Relaxed structures from a DFT study of interstitial H in amorphous In-Ga-Zn oxide (In:Ga:Zn = 1:4:1)

They can include metastable forms and reference structures, such as a clean host or a free molecule. Learned potentials proposed many of the starting structures, and made any amorphous part.

A periodic cell (Ga48HIn12O102Zn12, charge +1), relaxed in r2SCAN:
175
Lattice="12.9088 0 0 0 12.9088 0 0 0 12.9088" pbc="T T T"
In 2.784 10.117 0.013
O 8.139 1.391 0.215
In 1.291 0.148 0.26
O 10.787 9.36 0.366
O 4.828 10.824 0.468
Ga 7.324 4.053 0.592
O 6.815 5.885 0.647
O 12.533 1.292 0.699
O 0.161 3.722 0.945
Ga 6.21 9.686 0.898
Zn 10.989 0.139 1.071
Ga 0.837 5.43 1.123
O 7.783 10.721 1.109
Ga 4.538 12.548 1.058
O 12.791 11.512 1.161
O 10.207 2.094 1.26
Ga 8.863 6.547 1.293
O 3.889 2.954 1.53
O 4.228 6.712 1.451
O 2.753 12.332 1.463
O 8.905 4.721 1.649
In 11.852 7.982 1.558
Ga 11.834 2.717 1.99
O 7.007 2.854 1.991
O 2.328 9.621 1.974
Ga 8.569 1.75 2.122
O 0.629 6.953 2.122
O 7.707 7.736 2.137
Ga 5.989 6.969 2.151
O 10.26 7.06 2.424
O 5.424 8.867 2.408
Ga 0.78 10.58 2.529
O 4.907 0.373 2.708
O 9.309 12.836 2.692
Ga 2.58 3.163 2.805
O 1.751 4.778 2.826
Ga 8.394 11.143 2.874
In 5.372 2.443 3.112
O 11.414 4.132 3.141
Zn 3.556 5.757 3.068
Ga 3.652 9.004 3.067
O 12.669 9.186 3.177
Ga 9.582 4.34 3.343
O 1.857 1.597 3.371
O 11.896 1.37 3.46
Zn 2.932 12.835 3.47
O 5.511 6.037 3.65
O 9.465 9.956 3.725
O 9.033 2.565 3.784
O 2.875 7.468 3.82
Ga 0.874 7.763 3.853
In 8.977 7.849 3.945
O 6.922 11.171 3.95
O 1.413 11.618 3.879
Ga 10.579 0.244 4.127
O 3.951 3.715 4.064
Zn 0.069 4.742 4.151
O 8.851 5.652 4.447
O 4.205 10.088 4.445
Zn 5.738 12.557 4.358
Zn 6.117 9.49 4.5
O 11.562 11.636 4.454
Ga 0.459 1.594 4.573
O 6.267 1.491 4.822
O 12.778 6.496 4.809
O 7.184 7.996 5.068
Ga 10.752 10.104 5.155
O 0.493 3.246 5.332
O 3.976 12.747 5.309
Ga 6.014 6.562 5.357
O 10.465 8.298 5.429
Ga 0.41 11.474 5.424
O 1.424 8.566 5.491
In 8.104 1.886 5.645
O 9.676 0.495 5.699
Ga 2.932 7.494 5.829
Ga 3.901 4.33 5.866
Ga 3.561 11.017 5.924
O 0.452 0.384 5.975
Ga 11.653 7.103 6.093
O 4.743 7.708 6.081
O 5.596 4.941 6.246
O 2.625 5.662 6.173
Ga 8.877 5.366 6.254
O 12.345 10.214 6.439
Zn 4.423 1.304 6.574
O 8.237 3.679 6.558
O 1.881 11.001 6.624
O 3.114 2.891 6.689
O 10.58 5.736 6.725
O 9.846 10.796 6.921
Ga 1.354 3.385 6.967
Ga 0.986 9.385 7.23
O 4.796 10.432 7.16
H 10.697 10.51 7.324
O 7.603 6.073 7.43
O 5.813 2.432 7.538
Ga 9.945 12.674 7.452
Ga 6.69 4.12 7.662
O 12.436 7.622 7.744
O 2.411 8.087 7.703
Zn 5.245 8.593 7.703
Ga 0.415 0.4 7.825
O 0.331 4.679 7.784
O 8.6 1.021 8.002
Zn 11.323 4.746 8.142
In 1.458 6.304 8.151
O 11.588 0.021 8.281
O 0.882 2.14 8.286
O 4.446 0.283 8.383
O 10.982 2.931 8.595
Ga 5.022 11.479 8.673
O 9.434 8.138 8.796
O 6.887 11.521 8.782
Ga 7.881 7.081 8.925
O 6.881 8.68 8.916
Ga 9.281 2.433 9.035
In 8.478 10.055 9.031
O 8.118 3.786 9.142
Ga 11.148 7.523 9.101
Ga 5.173 1.84 9.165
O 1.158 9.792 9.176
O 1.526 12.712 9.161
O 5.729 4.503 9.295
O 2.844 5.181 9.287
O 4.614 7.588 9.337
O 9.444 11.88 9.339
Ga 12.534 2.719 9.544
Ga 7.809 12.904 9.613
Ga 4.497 5.773 9.696
O 10.921 5.809 9.723
In 2.825 8.668 9.784
O 4.309 10.316 9.948
Zn 2.238 1.303 10.155
O 6.684 1.428 10.187
Ga 1.057 11.289 10.19
O 3.829 2.357 10.293
O 1.223 7.098 10.269
O 7.427 6.208 10.522
Zn 5.653 9.09 10.529
In 11.007 12.818 10.472
O 9.465 1.427 10.628
Ga 7.122 4.209 10.624
O 11.451 8.357 10.726
O 12.53 1.332 10.783
O 0.388 3.859 10.756
Zn 1.714 5.169 10.85
O 12.283 11.259 10.948
O 8.769 9.768 11.224
O 7.44 12.238 11.445
O 4.778 6 11.558
Ga 0.124 7.751 11.569
In 10.69 5.313 11.725
O 2.022 11.633 11.74
Ga 9.952 8.536 11.835
O 3.248 8.393 11.899
Ga 6.731 0.983 12.017
O 11.103 3.341 11.983
O 8.553 4.036 11.981
Ga 6.448 6.749 11.977
O 1.947 1.883 12.139
O 6.093 3.434 12.104
Ga 0.04 2.679 12.227
Ga 9.534 2.411 12.273
O 6.286 8.557 12.296
In 4.027 2.675 12.371
O 9.424 6.884 12.447
Ga 8.632 11.239 12.385
O 10.316 12.003 12.53
O 0.553 9.189 12.634
Ga 12.085 10.53 12.622
O 5.042 0.811 12.674
O 2.166 5.505 12.713
O 12.311 6.422 12.715
Ga 3.517 6.747 12.708

A periodic cell (Ga48HIn12O102Zn12, charge +1), relaxed in HSE06:
175
Lattice="12.9088 0 0 0 12.9088 0 0 0 12.9088" pbc="T T T"
In 1.301 0.15 0.25
O 8.147 1.402 0.209
O 10.835 9.344 0.366
O 4.824 10.83 0.471
Ga 7.325 4.052 0.581
O 6.819 5.885 0.65
O 12.558 1.295 0.705
O 0.163 3.725 0.938
Ga 6.203 9.69 0.894
Zn 11.013 0.144 1.046
Ga 0.847 5.422 1.121
O 7.782 10.714 1.12
O 12.817 11.508 1.141
Ga 4.535 12.548 1.072
O 10.224 2.078 1.245
Ga 8.854 6.546 1.297
O 4.234 6.728 1.43
O 3.898 2.939 1.527
O 2.752 12.359 1.46
O 8.91 4.725 1.643
In 11.844 7.959 1.576
O 2.352 9.645 1.948
Ga 11.838 2.717 1.984
O 7.019 2.854 1.979
Ga 8.584 1.757 2.11
O 0.603 6.921 2.139
Ga 5.983 6.971 2.151
O 7.701 7.719 2.153
O 10.243 7.069 2.43
O 5.423 8.872 2.403
Ga 0.801 10.582 2.51
O 4.896 0.371 2.719
O 9.292 12.845 2.712
Ga 2.609 3.155 2.818
O 1.779 4.767 2.815
Ga 8.386 11.15 2.887
Zn 3.536 5.788 3.042
In 5.391 2.432 3.096
O 11.427 4.137 3.124
Ga 3.653 9.02 3.06
O 12.697 9.181 3.144
Ga 9.602 4.366 3.327
O 1.857 1.61 3.394
O 11.895 1.374 3.46
Zn 2.926 12.848 3.475
O 5.479 6.046 3.643
O 9.447 9.957 3.737
O 9.063 2.592 3.753
O 2.86 7.492 3.805
Ga 0.866 7.764 3.858
O 1.411 11.614 3.87
In 8.97 7.849 3.954
O 6.919 11.177 3.958
Ga 10.584 0.242 4.124
O 3.977 3.671 4.071
Zn 0.071 4.751 4.148
O 4.204 10.086 4.446
O 11.556 11.632 4.448
Zn 5.748 12.578 4.373
O 8.868 5.649 4.456
Zn 6.121 9.494 4.495
Ga 0.449 1.599 4.577
O 6.339 1.496 4.761
O 12.766 6.503 4.813
O 7.17 7.979 5.058
Ga 10.737 10.113 5.162
O 0.474 3.248 5.333
Ga 5.989 6.56 5.347
O 3.988 12.752 5.33
O 10.467 8.303 5.416
Ga 0.411 11.472 5.413
O 1.42 8.554 5.494
In 8.144 1.923 5.576
O 9.694 0.533 5.699
Ga 2.925 7.489 5.823
Ga 3.901 4.319 5.857
Ga 3.571 11.018 5.923
O 0.443 0.379 5.973
Ga 11.638 7.102 6.099
O 4.731 7.706 6.081
O 5.591 4.941 6.241
O 2.635 5.66 6.154
Ga 8.869 5.356 6.26
O 12.352 10.218 6.43
Zn 4.343 1.294 6.634
O 8.219 3.67 6.557
O 1.887 10.995 6.601
O 3.082 2.901 6.685
O 10.568 5.737 6.734
O 9.866 10.822 6.892
Ga 1.327 3.395 6.965
Ga 0.989 9.392 7.218
O 4.798 10.436 7.163
H 10.702 10.534 7.31
O 7.612 6.06 7.442
Ga 9.939 12.678 7.443
O 5.765 2.434 7.555
Ga 6.672 4.105 7.662
O 12.414 7.623 7.745
O 2.394 8.082 7.7
Zn 5.239 8.593 7.703
Ga 0.389 0.412 7.821
O 0.332 4.707 7.77
O 8.605 0.993 8.032
Zn 11.329 4.761 8.154
In 1.46 6.31 8.153
O 11.569 0.033 8.287
O 0.838 2.151 8.273
O 4.44 0.267 8.416
O 10.962 2.953 8.623
Ga 5.023 11.465 8.683
O 9.421 8.142 8.816
O 6.883 11.498 8.813
Ga 7.875 7.073 8.93
O 6.872 8.664 8.935
Ga 9.272 2.418 9.046
O 8.085 3.747 9.145
Ga 11.139 7.532 9.104
In 8.456 10.034 9.101
Ga 5.186 1.816 9.186
O 1.171 9.811 9.161
O 1.502 12.732 9.157
O 5.733 4.536 9.289
O 2.837 5.195 9.292
O 4.588 7.593 9.328
O 9.447 11.842 9.346
Ga 12.508 2.696 9.56
Ga 7.821 12.883 9.612
Ga 4.489 5.782 9.694
O 10.923 5.823 9.738
In 2.809 8.67 9.774
O 4.292 10.308 9.944
Zn 2.245 1.302 10.167
O 6.688 1.39 10.201
Ga 1.058 11.299 10.18
O 3.849 2.341 10.314
O 1.215 7.105 10.26
O 7.434 6.209 10.534
Zn 5.613 9.063 10.535
In 10.999 12.797 10.47
O 9.48 1.419 10.636
Ga 7.115 4.221 10.623
O 0.398 3.831 10.749
O 11.454 8.362 10.725
O 12.504 1.322 10.799
Zn 1.693 5.171 10.845
O 12.29 11.261 10.946
O 8.779 9.747 11.263
O 4.779 6.023 11.548
O 7.469 12.216 11.454
Ga 0.125 7.751 11.565
In 10.698 5.321 11.729
O 2.023 11.637 11.733
O 3.258 8.404 11.879
Ga 9.975 8.525 11.852
Ga 6.756 0.943 12.022
O 11.105 3.358 11.99
O 8.55 4.03 11.976
Ga 6.45 6.747 11.985
O 1.957 1.874 12.138
O 6.084 3.466 12.098
Ga 0.043 2.675 12.23
Ga 9.54 2.42 12.262
O 6.277 8.553 12.303
In 4.054 2.648 12.379
Ga 8.649 11.223 12.408
O 9.44 6.88 12.462
O 10.324 11.991 12.535
O 0.591 9.193 12.596
Ga 12.125 10.514 12.614
O 5.076 0.805 12.697
O 2.154 5.542 12.703
O 12.308 6.433 12.71
Ga 3.519 6.763 12.693
In 2.792 10.12 12.895

A periodic cell (Ga48HIn12O102Zn12, charge +1), relaxed in r2SCAN:
175
Lattice="12.9088 0 0 0 12.9088 0 0 0 12.9088" pbc="T T T"
O 8.133 1.277 0.207
In 2.938 10.203 0.155
O 10.625 9.393 0.274
In 1.281 0.148 0.361
Ga 7.277 4.135 0.562
O 6.821 5.993 0.554
O 4.931 10.884 0.604
O 12.482 1.26 0.717
O 0.083 3.689 0.922
Ga 6.285 9.672 0.999
Zn 10.911 0.142 1.073
Ga 0.836 5.352 1.066
Ga 4.567 12.606 1.148
O 10.165 2.128 1.243
Ga 8.851 6.605 1.233
O 7.851 10.712 1.151
O 12.776 11.494 1.171
O 4.256 6.615 1.44
In 11.839 7.995 1.386
O 2.779 12.299 1.518
O 3.876 2.963 1.553
O 8.838 4.784 1.642
O 6.97 2.857 1.904
Ga 11.792 2.707 2.014
O 0.61 6.904 1.985
O 2.321 9.582 2.032
Ga 8.537 1.774 2.096
Ga 6.01 6.957 2.122
O 7.707 7.807 2.101
O 10.271 7.091 2.356
O 5.397 8.824 2.44
Ga 0.744 10.54 2.543
O 9.368 12.832 2.696
O 4.88 0.457 2.775
Ga 2.557 3.151 2.818
O 1.696 4.745 2.808
Ga 8.425 11.152 2.909
O 12.62 9.118 3.046
In 5.39 2.518 3.134
Zn 3.633 5.666 3.056
Ga 3.642 8.979 3.14
O 11.385 4.135 3.162
Ga 9.547 4.377 3.313
O 1.845 1.589 3.398
O 11.899 1.36 3.482
Zn 2.909 12.825 3.53
O 5.622 5.972 3.612
Ga 0.887 7.689 3.625
O 8.968 2.608 3.744
O 2.928 7.355 3.794
O 9.447 9.975 3.814
In 9.017 7.867 3.915
O 6.892 11.199 3.906
O 1.343 11.634 3.878
O 3.929 3.772 4.066
Ga 10.61 0.21 4.156
Zn 0.044 4.766 4.172
O 8.843 5.684 4.434
Zn 5.751 12.603 4.376
Zn 6.138 9.495 4.488
O 4.217 10.118 4.459
Ga 0.45 1.618 4.609
O 11.516 11.595 4.657
O 6.272 1.54 4.838
O 12.895 6.563 4.838
O 1.565 8.823 4.998
O 7.211 8.008 5.058
Ga 6.035 6.567 5.321
O 3.984 12.763 5.338
O 0.486 3.271 5.362
H 0.751 9.141 5.447
Ga 10.573 10.135 5.406
O 10.448 8.286 5.481
Ga 0.392 11.489 5.453
In 8.131 1.903 5.631
O 9.74 0.589 5.708
Ga 2.924 7.502 5.765
Ga 3.892 4.362 5.89
Ga 3.585 11.035 5.946
O 0.477 0.396 6.003
O 4.746 7.746 5.983
Ga 11.675 7.105 6.095
O 5.596 4.954 6.242
Ga 8.89 5.372 6.239
O 2.626 5.695 6.199
O 12.537 10.026 6.415
Zn 4.424 1.329 6.603
O 8.248 3.683 6.567
O 10.635 5.662 6.622
O 3.109 2.906 6.685
O 1.909 11.07 6.675
O 9.576 10.85 6.843
Ga 1.357 3.415 7.006
O 4.757 10.419 7.212
O 7.617 6.056 7.422
O 2.236 8.168 7.439
Ga 9.949 12.605 7.414
O 5.811 2.426 7.58
Ga 1.065 9.61 7.559
Ga 6.694 4.119 7.664
Zn 5.296 8.577 7.655
O 0.345 4.71 7.807
O 12.425 7.55 7.773
Ga 0.424 0.413 7.858
O 8.592 0.95 8.009
Zn 11.332 4.7 8.084
In 1.475 6.367 8.172
O 0.878 2.152 8.318
O 11.603 12.868 8.255
O 4.458 0.268 8.393
O 10.954 2.894 8.588
In 8.608 10.034 8.565
O 9.437 8.075 8.727
Ga 5.028 11.475 8.695
O 6.912 8.716 8.841
Ga 7.846 7.096 8.908
O 6.894 11.425 8.866
Ga 9.247 2.387 9.024
O 4.432 7.463 9.002
Ga 11.118 7.438 9.07
Ga 5.198 1.802 9.207
O 8.071 3.729 9.165
O 1.538 12.713 9.202
O 5.72 4.525 9.279
O 2.787 5.09 9.252
O 1.42 9.808 9.376
O 9.461 11.802 9.362
Ga 12.492 2.716 9.561
Ga 4.433 5.742 9.616
Ga 7.863 12.824 9.634
O 10.87 5.729 9.681
In 3.119 8.697 9.977
O 4.554 10.321 10.088
Zn 2.21 1.344 10.192
O 6.676 1.298 10.241
O 3.843 2.333 10.322
O 1.325 7.125 10.28
Ga 1.126 11.34 10.319
In 11.021 12.769 10.427
O 7.406 6.252 10.512
O 9.424 1.347 10.611
Ga 7.09 4.266 10.629
Zn 6.387 9.809 10.628
O 11.444 8.323 10.659
O 12.526 1.295 10.768
O 0.364 3.832 10.779
Zn 1.693 5.142 10.831
O 12.322 11.229 10.954
O 8.646 9.702 11.142
O 4.713 6.192 11.445
Ga 0.129 7.744 11.514
O 7.376 12.033 11.48
In 10.699 5.259 11.692
Ga 9.901 8.508 11.711
O 11.055 3.266 11.907
Ga 6.38 6.901 11.897
O 2.07 11.633 11.858
Ga 6.727 0.789 12.043
O 8.514 3.998 11.98
O 6.006 3.598 12.096
O 3.139 8.423 12.068
O 1.928 1.86 12.182
Ga 9.474 2.369 12.24
Ga 12.903 2.626 12.229
O 6.302 8.69 12.309
In 4.035 2.698 12.391
O 9.46 6.855 12.393
Ga 8.692 11.12 12.396
O 10.327 11.987 12.496
O 12.333 6.352 12.612
Ga 12.01 10.535 12.635
O 5.044 0.823 12.716
O 2.203 5.407 12.695
Ga 3.483 6.726 12.733
O 0.361 9.097 12.735

A periodic cell (Ga48HIn12O102Zn12, charge +1), relaxed in HSE06:
175
Lattice="12.9088 0 0 0 12.9088 0 0 0 12.9088" pbc="T T T"
O 8.148 1.304 0.208
In 2.986 10.228 0.157
In 1.285 0.131 0.343
O 10.617 9.395 0.274
Ga 7.287 4.137 0.549
O 6.819 5.987 0.56
O 4.956 10.897 0.617
O 12.505 1.251 0.724
O 0.105 3.673 0.925
Ga 6.297 9.667 1.007
Zn 10.919 0.149 1.055
Ga 0.825 5.348 1.064
O 12.8 11.481 1.149
O 10.189 2.12 1.232
Ga 8.842 6.614 1.237
O 7.862 10.705 1.16
Ga 4.578 12.615 1.161
O 4.258 6.628 1.426
In 11.828 7.997 1.389
O 3.885 2.954 1.541
O 2.789 12.309 1.497
O 8.852 4.795 1.631
O 6.986 2.872 1.9
Ga 11.806 2.701 2.013
O 0.55 6.865 2.017
O 2.343 9.6 2.014
Ga 8.557 1.796 2.085
Ga 6 6.958 2.121
O 7.693 7.801 2.105
O 10.252 7.117 2.357
O 5.39 8.827 2.439
Ga 0.762 10.537 2.524
O 9.37 12.839 2.707
O 4.858 0.467 2.787
Ga 2.577 3.143 2.816
O 1.722 4.737 2.797
Ga 8.427 11.163 2.914
Zn 3.617 5.677 3.037
O 12.634 9.122 3.021
In 5.405 2.518 3.115
O 11.407 4.142 3.142
Ga 3.636 8.981 3.143
Ga 9.578 4.408 3.293
O 1.85 1.601 3.419
O 11.903 1.364 3.49
Zn 2.907 12.834 3.529
O 5.598 5.979 3.607
Ga 0.863 7.688 3.63
O 9.012 2.639 3.714
O 2.909 7.364 3.782
O 9.43 9.978 3.827
In 9.009 7.87 3.922
O 6.892 11.211 3.899
O 1.341 11.633 3.865
O 3.949 3.746 4.058
Ga 10.618 0.21 4.158
Zn 0.058 4.773 4.168
O 8.865 5.686 4.435
Zn 5.767 12.631 4.383
Zn 6.145 9.502 4.462
O 4.218 10.112 4.461
Ga 0.45 1.624 4.618
O 11.511 11.594 4.667
O 6.353 1.55 4.761
O 12.881 6.566 4.848
O 7.197 7.995 5.043
O 1.555 8.82 4.989
Ga 6.011 6.566 5.311
O 0.471 3.273 5.367
H 0.752 9.144 5.443
Ga 10.564 10.138 5.405
Ga 0.399 11.486 5.444
O 4.006 12.767 5.356
O 10.451 8.292 5.474
In 8.176 1.943 5.561
O 9.744 0.605 5.707
Ga 2.909 7.483 5.753
Ga 3.888 4.35 5.875
Ga 3.607 11.036 5.944
O 0.473 0.39 6.003
O 4.727 7.733 5.984
Ga 11.659 7.099 6.104
O 5.588 4.951 6.234
Ga 8.879 5.365 6.239
O 2.625 5.68 6.176
O 12.555 10.035 6.419
O 8.224 3.678 6.559
O 10.616 5.661 6.635
Zn 4.34 1.314 6.667
O 3.079 2.912 6.678
O 1.928 11.07 6.652
O 9.571 10.857 6.843
Ga 1.335 3.429 7.008
O 4.761 10.421 7.221
O 7.619 6.048 7.426
O 2.209 8.149 7.412
Ga 9.943 12.611 7.41
Ga 1.094 9.624 7.542
O 5.763 2.426 7.593
Ga 6.67 4.104 7.659
Zn 5.277 8.572 7.654
O 0.346 4.733 7.807
O 12.398 7.538 7.779
Ga 0.402 0.424 7.856
O 8.605 0.924 8.041
Zn 11.335 4.712 8.098
In 1.464 6.382 8.187
O 0.84 2.16 8.307
O 11.587 12.876 8.258
O 4.454 0.248 8.431
In 8.604 10.031 8.548
O 10.937 2.913 8.617
O 9.425 8.082 8.729
Ga 5.045 11.46 8.707
O 6.912 8.71 8.83
Ga 7.842 7.093 8.903
O 6.907 11.414 8.874
Ga 9.239 2.373 9.037
O 4.397 7.483 9.008
Ga 11.102 7.443 9.076
Ga 5.213 1.776 9.225
O 8.038 3.694 9.161
O 1.513 12.728 9.204
O 5.723 4.567 9.27
O 2.777 5.117 9.26
O 1.458 9.826 9.353
O 9.469 11.767 9.38
Ga 12.47 2.692 9.578
Ga 4.422 5.761 9.617
Ga 7.882 12.802 9.646
O 10.86 5.739 9.697
In 3.121 8.716 10.003
O 4.573 10.314 10.099
Zn 2.213 1.349 10.202
O 6.687 1.271 10.247
O 3.864 2.318 10.339
O 1.303 7.136 10.283
Ga 1.128 11.341 10.31
In 11.019 12.744 10.426
O 7.405 6.26 10.516
O 9.441 1.342 10.621
Ga 7.085 4.279 10.618
Zn 6.403 9.777 10.628
O 11.427 8.32 10.665
O 12.501 1.279 10.783
O 0.397 3.785 10.775
Zn 1.671 5.15 10.833
O 12.33 11.215 10.952
O 8.627 9.684 11.168
O 4.705 6.217 11.442
Ga 0.102 7.722 11.52
O 7.412 12.037 11.493
In 10.679 5.263 11.696
Ga 9.895 8.503 11.721
O 11.067 3.284 11.914
Ga 6.377 6.892 11.907
O 2.069 11.609 11.853
Ga 6.759 0.78 12.047
O 8.519 3.999 11.969
O 6.01 3.614 12.086
O 3.13 8.447 12.076
O 1.94 1.834 12.182
Ga 9.491 2.378 12.23
Ga 0.003 2.615 12.235
O 6.293 8.678 12.326
In 4.064 2.67 12.393
O 9.455 6.856 12.402
Ga 8.707 11.102 12.407
O 10.337 11.976 12.496
O 12.312 6.333 12.611
Ga 12.017 10.518 12.632
O 5.087 0.824 12.739
O 2.179 5.455 12.693
Ga 3.476 6.748 12.729
O 0.322 9.055 12.752

A periodic cell (Ga48HIn12O102Zn12, charge +1), relaxed in r2SCAN:
175
Lattice="12.9088 0 0 0 12.9088 0 0 0 12.9088" pbc="T T T"
In 2.83 10.125 0.009
O 8.128 1.41 0.228
In 1.275 0.138 0.318
O 10.778 9.348 0.346
O 4.852 10.845 0.48
Ga 7.31 4.086 0.599
O 6.807 5.918 0.642
O 12.484 1.265 0.673
Ga 6.225 9.692 0.913
O 0.171 3.689 0.95
Zn 10.937 0.127 1.134
Ga 0.825 5.416 1.113
O 7.812 10.699 1.111
Ga 4.541 12.562 1.078
O 12.788 11.497 1.169
O 10.187 2.123 1.268
Ga 8.863 6.578 1.3
O 3.881 2.974 1.52
O 4.22 6.726 1.459
In 11.851 7.975 1.549
O 2.758 12.315 1.49
O 8.89 4.749 1.657
Ga 11.822 2.713 1.989
O 6.985 2.878 1.99
O 2.351 9.601 1.955
Ga 8.549 1.77 2.125
O 0.613 6.927 2.129
O 7.705 7.757 2.149
Ga 5.989 6.979 2.155
O 10.258 7.079 2.439
O 5.42 8.872 2.415
Ga 0.802 10.544 2.505
O 4.894 0.41 2.714
O 9.323 12.834 2.684
Ga 2.563 3.164 2.785
O 1.734 4.774 2.827
Ga 8.405 11.126 2.893
In 5.354 2.47 3.114
O 11.401 4.122 3.147
Zn 3.544 5.757 3.065
Ga 3.65 8.99 3.079
O 12.688 9.167 3.147
O 1.835 1.591 3.329
Ga 9.569 4.361 3.345
O 11.877 1.339 3.45
Zn 2.903 12.821 3.493
O 5.508 6.036 3.645
O 8.991 2.591 3.782
O 2.857 7.46 3.835
O 9.428 9.979 3.837
Ga 0.865 7.763 3.858
O 6.875 11.19 3.889
O 1.38 11.583 3.876
In 8.989 7.888 3.967
O 3.928 3.737 4.054
Zn 0.063 4.75 4.137
Ga 10.559 0.221 4.156
Zn 5.71 12.566 4.352
Ga 0.449 1.591 4.545
O 8.847 5.674 4.454
Zn 6.115 9.511 4.499
O 4.181 10.082 4.458
O 11.468 11.608 4.596
O 12.775 6.499 4.822
O 6.2 1.514 4.863
O 7.167 8.009 5.074
O 0.485 3.239 5.323
Ga 6.006 6.572 5.347
O 3.949 12.743 5.305
Ga 0.341 11.411 5.396
O 10.418 8.296 5.523
O 1.414 8.595 5.5
Ga 10.581 10.157 5.494
In 8.064 1.915 5.64
O 9.641 0.554 5.698
Ga 2.909 7.499 5.849
O 0.521 0.35 5.908
Ga 3.898 4.346 5.861
Ga 3.531 11.017 5.935
Ga 11.64 7.1 6.1
O 4.723 7.696 6.084
O 5.594 4.948 6.241
O 2.595 5.654 6.188
Ga 8.881 5.378 6.256
Zn 4.489 1.321 6.538
O 12.325 10.235 6.537
O 8.242 3.69 6.572
O 3.138 2.884 6.666
O 10.609 5.677 6.703
O 1.849 11.038 6.664
Ga 1.378 3.363 6.941
O 9.489 10.816 6.91
O 4.791 10.435 7.151
Ga 0.967 9.384 7.262
O 7.607 6.071 7.438
Ga 9.795 12.565 7.4
O 5.838 2.447 7.557
Ga 0.637 0.296 7.727
Ga 6.698 4.143 7.667
O 12.462 7.562 7.749
O 2.398 8.074 7.713
Zn 5.289 8.598 7.675
O 0.353 4.583 7.88
O 11.578 0.25 8.032
O 8.583 1.016 8.026
H 11.413 1.23 7.995
Zn 11.315 4.676 8.12
O 0.916 2.063 8.217
In 1.447 6.277 8.166
O 4.468 0.282 8.356
O 11.024 2.809 8.553
Ga 5.063 11.483 8.655
O 9.472 8.082 8.784
In 8.606 10.066 8.781
O 6.927 11.511 8.778
Ga 7.89 7.095 8.927
O 6.941 8.717 8.855
Ga 9.27 2.421 9.053
Ga 11.17 7.464 9.099
Ga 5.185 1.827 9.167
O 8.159 3.81 9.164
O 1.185 9.761 9.217
O 1.532 12.659 9.198
O 5.748 4.51 9.303
O 2.874 5.179 9.283
O 4.674 7.598 9.319
O 9.523 11.923 9.353
Ga 12.643 2.735 9.501
Ga 7.825 12.877 9.636
O 10.95 5.738 9.709
Ga 4.52 5.792 9.689
In 2.889 8.661 9.78
O 4.362 10.326 9.95
Zn 2.261 1.222 10.234
O 6.69 1.413 10.199
Ga 1.05 11.24 10.238
O 3.831 2.317 10.303
O 1.248 7.073 10.277
O 7.427 6.234 10.526
Zn 5.796 9.175 10.48
Ga 7.136 4.233 10.633
In 10.97 12.839 10.602
O 12.529 1.326 10.729
O 9.46 1.455 10.664
O 11.469 8.304 10.718
O 0.45 3.823 10.766
Zn 1.753 5.16 10.856
O 12.263 11.259 10.951
O 8.796 9.771 11.148
O 7.456 12.231 11.459
O 4.774 6.018 11.555
Ga 0.148 7.736 11.568
In 10.685 5.319 11.729
Ga 9.951 8.538 11.792
O 2.02 11.64 11.766
O 3.234 8.389 11.902
Ga 6.738 0.969 12.026
O 11.113 3.346 11.979
O 8.559 4.064 11.998
Ga 6.434 6.785 11.971
O 6.095 3.464 12.103
O 1.943 1.844 12.163
Ga 0.029 2.655 12.221
Ga 9.53 2.445 12.301
O 6.302 8.594 12.283
In 4.039 2.682 12.371
Ga 8.635 11.183 12.365
O 9.436 6.894 12.452
O 0.552 9.185 12.625
Ga 12.085 10.516 12.632
O 10.302 12.001 12.558
O 5.047 0.817 12.684
O 2.178 5.486 12.725
O 12.329 6.399 12.713
Ga 3.512 6.749 12.714
